Relaxed structures from a DFT study of NH3 adsorbed on diamond(111), with one H on each top C atom

They can include metastable forms and reference structures, such as a clean host or a free molecule. Learned potentials proposed many of the starting structures, and made any amorphous part.

A slab (C96H35N), relaxed in r2SCAN+rVV10 with the first 48 atoms held:
132
Lattice="10.0616 0 0 -5.0308 8.7136 0 0 0 24" pbc="T T F"
H 1.258 0.726 5
H 3.773 0.726 5
H 6.288 0.726 5
H 8.804 0.726 5
H 0 2.905 5
H 2.515 2.905 5
H 5.031 2.905 5
H 7.546 2.905 5
H -1.258 5.083 5
H 1.258 5.083 5
H 3.773 5.083 5
H 6.288 5.083 5
H -2.515 7.261 5
H 0 7.261 5
H 2.515 7.261 5
H 5.031 7.261 5
C 1.258 0.726 6.101
C 3.773 0.726 6.101
C 6.288 0.726 6.101
C 8.804 0.726 6.101
C 0 2.905 6.101
C 2.515 2.905 6.101
C 5.031 2.905 6.101
C 7.546 2.905 6.101
C -1.258 5.083 6.101
C 1.258 5.083 6.101
C 3.773 5.083 6.101
C 6.288 5.083 6.101
C -2.515 7.261 6.101
C 0 7.261 6.101
C 2.515 7.261 6.101
C 5.031 7.261 6.101
C 0 0 6.615
C 2.515 0 6.615
C 5.031 0 6.615
C 7.546 0 6.615
C -1.258 2.178 6.615
C 1.258 2.178 6.615
C 3.773 2.178 6.615
C 6.288 2.178 6.615
C -2.515 4.357 6.615
C 0 4.357 6.615
C 2.515 4.357 6.615
C 5.031 4.357 6.615
C -3.773 6.535 6.615
C -1.258 6.535 6.615
C 1.258 6.535 6.615
C 3.773 6.535 6.615
C 0 0 8.155
C 2.515 0 8.155
C 5.031 0 8.155
C 7.546 0 8.155
C -1.258 2.178 8.155
C 1.258 2.178 8.155
C 3.773 2.178 8.155
C 6.288 2.178 8.155
C -2.515 4.357 8.155
C 0 4.357 8.155
C 2.515 4.357 8.155
C 5.031 4.357 8.155
C -3.773 6.535 8.155
C -1.258 6.535 8.155
C 1.258 6.535 8.155
C 3.773 6.535 8.155
C 0 1.452 8.668
C 2.515 1.452 8.668
C 5.031 1.452 8.668
C 7.546 1.452 8.668
C -1.258 3.631 8.668
C 1.258 3.631 8.668
C 3.773 3.631 8.668
C 6.288 3.63 8.668
C -2.515 5.809 8.668
C 0 5.809 8.668
C 2.515 5.809 8.668
C 5.031 5.809 8.668
C -3.773 7.987 8.667
C -1.258 7.987 8.668
C 1.258 7.987 8.668
C 3.773 7.987 8.667
C 0 1.452 10.215
C 2.515 1.452 10.216
C 5.031 1.452 10.216
C 7.546 1.453 10.216
C -1.258 3.631 10.215
C 1.258 3.631 10.215
C 3.773 3.63 10.215
C 6.289 3.631 10.214
C -2.516 5.808 10.215
C 0 5.809 10.216
C 2.515 5.809 10.215
C 5.032 5.808 10.215
C -3.773 7.987 10.215
C -1.258 7.987 10.215
C 1.258 7.988 10.216
C 3.773 7.988 10.214
C 1.258 0.726 10.702
C 3.773 0.726 10.702
C 6.288 0.726 10.703
C 8.804 0.726 10.702
C 0 2.905 10.703
C 2.515 2.905 10.702
C 5.031 2.905 10.703
C 7.546 2.905 10.703
C -1.258 5.083 10.703
C 1.258 5.083 10.702
C 3.773 5.083 10.701
C 6.289 5.082 10.704
C -2.515 7.261 10.701
C 0 7.261 10.702
C 2.516 7.261 10.702
C 5.03 7.261 10.7
H 1.257 0.726 11.807
H 3.773 0.726 11.807
H 6.288 0.727 11.807
H 8.804 0.726 11.806
H -0.001 2.905 11.807
H 2.516 2.905 11.807
H 5.033 2.907 11.807
H 7.544 2.907 11.807
H -1.261 5.083 11.807
H 1.257 5.083 11.807
H 3.772 5.08 11.806
H 6.292 5.078 11.807
H -2.513 7.26 11.805
H -0.001 7.261 11.807
H 2.516 7.262 11.807
H 5.028 7.266 11.804
H 4.927 5.954 13.904
H -3.747 6.789 13.921
N 5.854 5.976 14.313
H 5.728 6.165 15.301

A slab (C96H35N), relaxed in r2SCAN+rVV10 with the first 48 atoms held:
132
Lattice="10.0616 0 0 -5.0308 8.7136 0 0 0 24" pbc="T T F"
H 1.258 0.726 5
H 3.773 0.726 5
H 6.288 0.726 5
H 8.804 0.726 5
H 0 2.905 5
H 2.515 2.905 5
H 5.031 2.905 5
H 7.546 2.905 5
H -1.258 5.083 5
H 1.258 5.083 5
H 3.773 5.083 5
H 6.288 5.083 5
H -2.515 7.261 5
H 0 7.261 5
H 2.515 7.261 5
H 5.031 7.261 5
C 1.258 0.726 6.101
C 3.773 0.726 6.101
C 6.288 0.726 6.101
C 8.804 0.726 6.101
C 0 2.905 6.101
C 2.515 2.905 6.101
C 5.031 2.905 6.101
C 7.546 2.905 6.101
C -1.258 5.083 6.101
C 1.258 5.083 6.101
C 3.773 5.083 6.101
C 6.288 5.083 6.101
C -2.515 7.261 6.101
C 0 7.261 6.101
C 2.515 7.261 6.101
C 5.031 7.261 6.101
C 0 0 6.615
C 2.515 0 6.615
C 5.031 0 6.615
C 7.546 0 6.615
C -1.258 2.178 6.615
C 1.258 2.178 6.615
C 3.773 2.178 6.615
C 6.288 2.178 6.615
C -2.515 4.357 6.615
C 0 4.357 6.615
C 2.515 4.357 6.615
C 5.031 4.357 6.615
C -3.773 6.535 6.615
C -1.258 6.535 6.615
C 1.258 6.535 6.615
C 3.773 6.535 6.615
C 0 0 8.155
C 2.515 0 8.155
C 5.031 0 8.155
C 7.546 0 8.155
C -1.258 2.178 8.155
C 1.258 2.178 8.155
C 3.773 2.178 8.155
C 6.288 2.178 8.155
C -2.515 4.357 8.155
C 0 4.357 8.155
C 2.515 4.357 8.155
C 5.031 4.357 8.155
C -3.773 6.535 8.155
C -1.258 6.535 8.155
C 1.258 6.535 8.155
C 3.773 6.535 8.155
C 0 1.452 8.668
C 2.515 1.452 8.668
C 5.031 1.452 8.668
C 7.546 1.452 8.668
C -1.258 3.631 8.668
C 1.258 3.631 8.668
C 3.773 3.631 8.667
C 6.289 3.631 8.667
C -2.515 5.809 8.668
C 0 5.809 8.668
C 2.515 5.809 8.668
C 5.031 5.809 8.668
C -3.773 7.987 8.668
C -1.258 7.987 8.668
C 1.258 7.987 8.668
C 3.773 7.987 8.668
C 0 1.452 10.216
C 2.516 1.452 10.216
C 5.031 1.451 10.215
C 7.545 1.451 10.215
C -1.258 3.631 10.215
C 1.257 3.631 10.215
C 3.773 3.631 10.214
C 6.289 3.631 10.214
C -2.515 5.809 10.216
C 0 5.81 10.216
C 2.515 5.809 10.216
C 5.031 5.809 10.215
C -3.773 7.987 10.215
C -1.258 7.987 10.215
C 1.257 7.988 10.215
C 3.773 7.987 10.216
C 1.258 0.726 10.702
C 3.773 0.726 10.703
C 6.288 0.726 10.705
C 8.803 0.726 10.703
C 0 2.904 10.702
C 2.516 2.904 10.701
C 5.031 2.904 10.699
C 7.546 2.904 10.701
C -1.258 5.083 10.702
C 1.258 5.083 10.703
C 3.773 5.083 10.702
C 6.289 5.083 10.702
C -2.515 7.261 10.703
C 0 7.262 10.704
C 2.515 7.262 10.703
C 5.031 7.261 10.702
H 1.258 0.725 11.807
H 3.778 0.721 11.806
H 6.283 0.724 11.807
H 8.802 0.726 11.807
H 0 2.905 11.807
H 2.515 2.905 11.806
H 5.031 2.906 11.803
H 7.546 2.904 11.806
H -1.257 5.083 11.807
H 1.257 5.083 11.807
H 3.773 5.082 11.806
H 6.288 5.083 11.806
H -2.514 7.262 11.807
H 0 7.266 11.807
H 2.514 7.263 11.807
H 5.03 7.261 11.807
H 4.246 2.011 13.977
H 5.831 2.334 14.075
N 5.125 1.653 14.334
H 5.056 1.68 15.345

A slab (C96H35N), relaxed in r2SCAN+rVV10 with the first 48 atoms held:
132
Lattice="10.0616 0 0 -5.0308 8.7136 0 0 0 24" pbc="T T F"
H 1.258 0.726 5
H 3.773 0.726 5
H 6.288 0.726 5
H 8.804 0.726 5
H 0 2.905 5
H 2.515 2.905 5
H 5.031 2.905 5
H 7.546 2.905 5
H -1.258 5.083 5
H 1.258 5.083 5
H 3.773 5.083 5
H 6.288 5.083 5
H -2.515 7.261 5
H 0 7.261 5
H 2.515 7.261 5
H 5.031 7.261 5
C 1.258 0.726 6.101
C 3.773 0.726 6.101
C 6.288 0.726 6.101
C 8.804 0.726 6.101
C 0 2.905 6.101
C 2.515 2.905 6.101
C 5.031 2.905 6.101
C 7.546 2.905 6.101
C -1.258 5.083 6.101
C 1.258 5.083 6.101
C 3.773 5.083 6.101
C 6.288 5.083 6.101
C -2.515 7.261 6.101
C 0 7.261 6.101
C 2.515 7.261 6.101
C 5.031 7.261 6.101
C 0 0 6.615
C 2.515 0 6.615
C 5.031 0 6.615
C 7.546 0 6.615
C -1.258 2.178 6.615
C 1.258 2.178 6.615
C 3.773 2.178 6.615
C 6.288 2.178 6.615
C -2.515 4.357 6.615
C 0 4.357 6.615
C 2.515 4.357 6.615
C 5.031 4.357 6.615
C -3.773 6.535 6.615
C -1.258 6.535 6.615
C 1.258 6.535 6.615
C 3.773 6.535 6.615
C 0 0 8.155
C 2.515 0 8.155
C 5.031 0 8.155
C 7.546 0 8.155
C -1.258 2.178 8.155
C 1.258 2.178 8.155
C 3.773 2.178 8.155
C 6.288 2.178 8.155
C -2.515 4.357 8.155
C 0 4.357 8.155
C 2.515 4.357 8.155
C 5.031 4.357 8.155
C -3.773 6.535 8.155
C -1.258 6.535 8.155
C 1.258 6.535 8.155
C 3.773 6.535 8.155
C 0 1.452 8.668
C 2.515 1.452 8.668
C 5.031 1.452 8.668
C 7.546 1.452 8.668
C -1.258 3.631 8.668
C 1.258 3.631 8.668
C 3.773 3.631 8.668
C 6.288 3.631 8.668
C -2.515 5.809 8.668
C 0 5.809 8.668
C 2.515 5.809 8.668
C 5.031 5.809 8.668
C -3.773 7.987 8.667
C -1.258 7.987 8.668
C 1.258 7.987 8.668
C 3.773 7.987 8.667
C 0 1.452 10.215
C 2.516 1.452 10.216
C 5.031 1.452 10.216
C 7.546 1.453 10.216
C -1.258 3.631 10.216
C 1.258 3.631 10.215
C 3.773 3.63 10.215
C 6.288 3.631 10.215
C -2.516 5.808 10.215
C -0.001 5.809 10.216
C 2.515 5.809 10.216
C 5.032 5.808 10.215
C -3.773 7.987 10.215
C -1.258 7.987 10.215
C 1.257 7.987 10.216
C 3.773 7.988 10.214
C 1.258 0.726 10.701
C 3.773 0.726 10.702
C 6.288 0.726 10.703
C 8.804 0.726 10.702
C 0 2.905 10.702
C 2.516 2.905 10.702
C 5.031 2.905 10.703
C 7.546 2.905 10.703
C -1.258 5.083 10.703
C 1.258 5.083 10.702
C 3.773 5.083 10.701
C 6.289 5.083 10.705
C -2.515 7.261 10.702
C 0 7.261 10.702
C 2.515 7.261 10.701
C 5.031 7.261 10.7
H 1.258 0.727 11.807
H 3.773 0.726 11.807
H 6.288 0.727 11.807
H 8.804 0.726 11.807
H -0.001 2.905 11.807
H 2.516 2.905 11.807
H 5.032 2.907 11.807
H 7.545 2.907 11.807
H -1.261 5.083 11.807
H 1.257 5.083 11.807
H 3.775 5.08 11.806
H 6.289 5.085 11.808
H -2.515 7.257 11.806
H -0.001 7.261 11.807
H 2.515 7.262 11.807
H 5.03 7.262 11.803
H 4.719 6.239 14
H -4.007 7.157 14.049
N 5.668 6.271 14.357
H 5.594 6.323 15.366

A slab (C96H35N), relaxed in r2SCAN+rVV10 with the first 48 atoms held:
132
Lattice="10.0616 0 0 -5.0308 8.7136 0 0 0 24" pbc="T T F"
H 1.258 0.726 5
H 3.773 0.726 5
H 6.288 0.726 5
H 8.804 0.726 5
H 0 2.905 5
H 2.515 2.905 5
H 5.031 2.905 5
H 7.546 2.905 5
H -1.258 5.083 5
H 1.258 5.083 5
H 3.773 5.083 5
H 6.288 5.083 5
H -2.515 7.261 5
H 0 7.261 5
H 2.515 7.261 5
H 5.031 7.261 5
C 1.258 0.726 6.101
C 3.773 0.726 6.101
C 6.288 0.726 6.101
C 8.804 0.726 6.101
C 0 2.905 6.101
C 2.515 2.905 6.101
C 5.031 2.905 6.101
C 7.546 2.905 6.101
C -1.258 5.083 6.101
C 1.258 5.083 6.101
C 3.773 5.083 6.101
C 6.288 5.083 6.101
C -2.515 7.261 6.101
C 0 7.261 6.101
C 2.515 7.261 6.101
C 5.031 7.261 6.101
C 0 0 6.615
C 2.515 0 6.615
C 5.031 0 6.615
C 7.546 0 6.615
C -1.258 2.178 6.615
C 1.258 2.178 6.615
C 3.773 2.178 6.615
C 6.288 2.178 6.615
C -2.515 4.357 6.615
C 0 4.357 6.615
C 2.515 4.357 6.615
C 5.031 4.357 6.615
C -3.773 6.535 6.615
C -1.258 6.535 6.615
C 1.258 6.535 6.615
C 3.773 6.535 6.615
C 0 0 8.155
C 2.515 0 8.155
C 5.031 0 8.156
C 7.546 0 8.155
C -1.258 2.178 8.155
C 1.258 2.178 8.155
C 3.773 2.178 8.155
C 6.288 2.178 8.155
C -2.515 4.357 8.155
C 0 4.357 8.155
C 2.515 4.357 8.155
C 5.031 4.357 8.155
C -3.773 6.535 8.155
C -1.258 6.535 8.155
C 1.258 6.535 8.155
C 3.773 6.535 8.155
C 0 1.452 8.668
C 2.515 1.452 8.668
C 5.031 1.452 8.668
C 7.546 1.452 8.668
C -1.258 3.631 8.668
C 1.258 3.631 8.668
C 3.773 3.631 8.668
C 6.288 3.63 8.668
C -2.515 5.809 8.668
C 0 5.809 8.668
C 2.515 5.809 8.668
C 5.031 5.809 8.668
C -3.773 7.987 8.667
C -1.258 7.987 8.668
C 1.258 7.987 8.668
C 3.773 7.987 8.667
C 0 1.452 10.215
C 2.515 1.452 10.216
C 5.031 1.453 10.216
C 7.546 1.453 10.216
C -1.258 3.631 10.216
C 1.258 3.631 10.215
C 3.773 3.63 10.215
C 6.289 3.631 10.214
C -2.516 5.808 10.215
C 0 5.809 10.216
C 2.515 5.809 10.215
C 5.031 5.808 10.215
C -3.773 7.987 10.215
C -1.258 7.987 10.215
C 1.258 7.988 10.216
C 3.773 7.988 10.215
C 1.258 0.726 10.702
C 3.773 0.726 10.703
C 6.288 0.726 10.703
C 8.804 0.726 10.702
C 0 2.905 10.703
C 2.516 2.905 10.702
C 5.031 2.905 10.703
C 7.546 2.905 10.703
C -1.258 5.083 10.703
C 1.257 5.083 10.702
C 3.773 5.083 10.701
C 6.289 5.082 10.704
C -2.516 7.261 10.701
C 0 7.261 10.702
C 2.515 7.261 10.702
C 5.031 7.261 10.7
H 1.257 0.726 11.807
H 3.773 0.727 11.807
H 6.288 0.727 11.807
H 8.804 0.726 11.807
H -0.001 2.905 11.807
H 2.516 2.905 11.807
H 5.033 2.908 11.807
H 7.544 2.907 11.807
H -1.26 5.082 11.807
H 1.257 5.082 11.807
H 3.773 5.079 11.806
H 6.289 5.077 11.807
H -2.514 7.261 11.806
H 0 7.261 11.807
H 2.516 7.262 11.807
H 5.03 7.266 11.805
H 4.764 6.008 13.899
H -3.789 6.593 13.971
N 5.673 5.853 14.32
H 5.562 6.017 15.314
